Relaxed crystal structures

CaSb10O10S6 (C2/c), relaxed in HSE06:
{"group": "C2/c", "cell": {"a": 25.649, "b": 5.749, "c": 17.232, "beta": 117.8}, "sites": [["Ca", "4e", 0, 0.0495, 0.25], ["Sb", "8f", 0.0492, 0.4954, 0.9083], ["Sb", "8f", 0.0599, 0.0516, 0.0829], ["Sb", "8f", 0.0961, 0.388, 0.7485], ["Sb", "8f", 0.1645, 0.1131, 0.4498], ["Sb", "8f", 0.2256, 0.4205, 0.1325], ["O", "8f", 0.0236, 0.1699, 0.4817], ["O", "8f", 0.0292, 0.3873, 0.1798], ["O", "8f", 0.0438, 0.1434, 0.6635], ["O", "8f", 0.062, 0.2843, 0.8245], ["O", "8f", 0.0827, 0.2415, 0.3723], ["S", "8f", 0.1726, 0.0748, 0.3128], ["S", "8f", 0.1758, 0.2426, 0.6416], ["S", "8f", 0.2038, 0.4865, 0.9755]]}

Ca3AlSb3 (Pnma), relaxed in HSE06:
{"group": "Pnma", "cell": {"a": 12.912, "b": 4.501, "c": 14.313}, "sites": [["Ca", "4c", 0.0592, 0.25, 0.111], ["Ca", "4c", 0.2717, 0.25, 0.2801], ["Ca", "4c", 0.3491, 0.25, 0.9962], ["Al", "4c", 0.0674, 0.25, 0.7036], ["Sb", "4c", 0.0387, 0.25, 0.3498], ["Sb", "4c", 0.1131, 0.25, 0.8894], ["Sb", "4c", 0.255, 0.25, 0.6199]]}

Ca5Al2Sb6 (Pbam), relaxed in HSE06:
{"group": "Pbam", "cell": {"a": 12.1, "b": 14.083, "c": 4.474}, "sites": [["Ca", "2a", 0, 0, 0], ["Ca", "4g", 0.0931, 0.2479, 0], ["Ca", "4g", 0.1753, 0.5116, 0], ["Al", "4h", 0.1685, 0.7109, 0.5], ["Sb", "4g", 0.1601, 0.8197, 0], ["Sb", "4h", 0.0238, 0.4009, 0.5], ["Sb", "4h", 0.157, 0.0945, 0.5]]}
